Crystal record: Li2ThBr6 (P-31m)

The starting structure is a guess, made by putting other elements into another crystal's structure, and relaxing or resizing it with learned potentials.

Our DFT code relaxed the cell in r2SCAN+D3(BJ), with our DFT code's soft PAW datasets, plane waves to 500 eV, Gaussian smearing of 0.02 eV. A copy was also relaxed with the hybrid HSE06+D3(BJ) (our DFT code) and rVV10 (our DFT code).

Computing times, on virtual CPUs of a shared AMD EPYC server
Method | k-points | One run
r2SCAN+D3(BJ) (our DFT code) | 4×4×4 | 22 s on 1 CPU
rVV10 (our DFT code) | 4×4×4 | 20 s on 1 CPU
SCAN (VASP) | 4×4×4 | not given
DD-RSH-CAM (VASP) | 2×2×2 | not given
HSE06+D3(BJ) (our DFT code) | 3×3×3 | 39 s on 1 CPU
One run is the wall time to compute the 9-atom cell from scratch, at fixed geometry with those k-points, plus any analysis of its bands, orbitals and charges, which differs between methods. One run of DD-RSH-CAM (VASP) leaves out the run for its permittivity. Semilocal runs correct the energies, forces and stresses of HSE06+D3(BJ) (our DFT code) for a coarse k-mesh, and a single run's time leaves them out.

Spin-orbit coupling is left out of the properties listed below, though the crystal holds Th. The formation energy's elemental references include the Br2 molecule. HSE06+D3(BJ) (our DFT code): In tests on layered crystals, this functional made a layer's own lattice about 1% too small, and put the layers about 3% too close. The HSE06+D3(BJ) k-mesh is coarse, which can put its gap about 0.05 eV off.

Band gap (eV): r2SCAN+D3(BJ) gives 4.41, HSE06+D3(BJ) gives 5.31, rVV10 gives 3.73
Formation energy (eV/atom): r2SCAN+D3(BJ) gives −2.057, rVV10 gives −1.936
Volume per atom (Å³): r2SCAN+D3(BJ) gives 29.38, HSE06+D3(BJ) gives 27.88, rVV10 gives 29.33
Bulk modulus (GPa): HSE06+D3(BJ) gives 18, rVV10 gives 17

In r2SCAN+D3(BJ) the gap is indirect; the valence edge is mainly Br p; the conduction edge is mainly Th f. BEEF-vdW in the program VASP disagrees on the volume per atom, giving 32.12 Å³.

At 0 K, r2SCAN+D3(BJ) finds no imaginary vibration at the zone centre, though BEEF-vdW in the program VASP finds it unstable, with imaginary vibration at the zone centre (down to 336i cm⁻¹).

The crystal is trigonal (P-31m). Its primitive cell in fractional coordinates:
a, b, c = 6.93, 6.93, 6.357 Å; α, β, γ = 90°, 90°, 120°
Li 0.3333 0.6667 0
Li 0.6667 0.3333 0
Br 0.343 0 0.2453
Br 0.657 0 0.7547
Br 0 0.343 0.2453
Br 0 0.657 0.7547
Br 0.657 0.657 0.2453
Br 0.343 0.343 0.7547
Th 0 0 0